Relaxed point defects in Ho3TlS (Pnma)

Each is one defect in a periodic cell, named by the atoms that it adds and removes. Nearby atoms may have rearranged, and its site needn't be the most stable one. Unless it was free, the lattice is the bulk crystal's, which may come from another functional.

One S vacancy (Ho36S11Tl12, net moment 10.3 μB), relaxed in r2SCAN+rVV10:
59
Lattice="-8.8433 -3.887 0 0 -11.661 0 0 3.887 14.5338" pbc="T T T"
Ho -5.895 -8.677 0.102
Ho -5.898 -4.93 0.113
Ho -5.861 -12.635 0.175
S -1.392 -8.739 0.785
S -1.419 -4.874 0.786
S -1.428 -0.967 0.789
Ho -8.569 -6.804 1.529
Ho -8.58 -14.601 1.602
Ho -8.571 -10.67 1.607
Tl -5.042 -10.636 2.481
Tl -5.012 -6.815 2.5
Tl -5.032 -2.959 2.479
Ho -2.569 -8.743 3.147
Ho -2.584 -4.872 3.146
Ho -2.629 -0.964 3.129
Ho -6.987 -12.639 4.089
Ho -7.028 -8.717 4.113
Ho -7.007 -4.886 4.1
Tl -0.624 -2.899 4.732
Tl -0.589 -6.81 4.764
Tl -0.6 0.963 4.751
Ho -4.165 -10.683 5.639
Ho -4.164 -6.807 5.644
Ho -4.155 -2.921 5.639
S -5.84 -8.747 6.475
S -5.827 -4.859 6.465
S -5.824 -0.974 6.463
Ho -1.463 -8.752 7.102
Ho -1.447 -4.86 7.099
Ho -1.459 -0.967 7.101
Ho -7.384 -10.701 7.435
Ho -7.387 -6.791 7.435
Ho -7.393 -2.916 7.389
S -3.019 -10.695 8.071
S -3.009 -6.796 8.071
S -3.004 -2.917 8.071
Ho -4.688 -8.744 8.897
Ho -4.689 -4.848 8.895
Ho -4.691 -0.985 8.898
Tl -8.227 -8.753 9.768
Tl -8.211 -4.812 9.764
Tl -8.213 -1.015 9.764
Ho -1.812 -6.83 10.43
Ho -1.796 -2.895 10.43
Ho -1.833 0.979 10.44
Ho -6.25 -10.72 11.379
Ho -6.253 -6.774 11.38
Ho -6.278 -2.914 11.545
Tl -3.827 -8.745 12.035
Tl -3.78 -4.856 12
Tl -3.791 -0.979 12.013
Ho -0.235 -4.866 12.904
Ho -0.198 -0.932 12.931
Ho -0.2 2.88 12.936
S -7.406 -10.677 13.739
S -7.413 -6.818 13.739
Ho -2.966 -6.791 14.362
Ho -2.996 -2.92 14.373
Ho -2.963 0.962 14.356
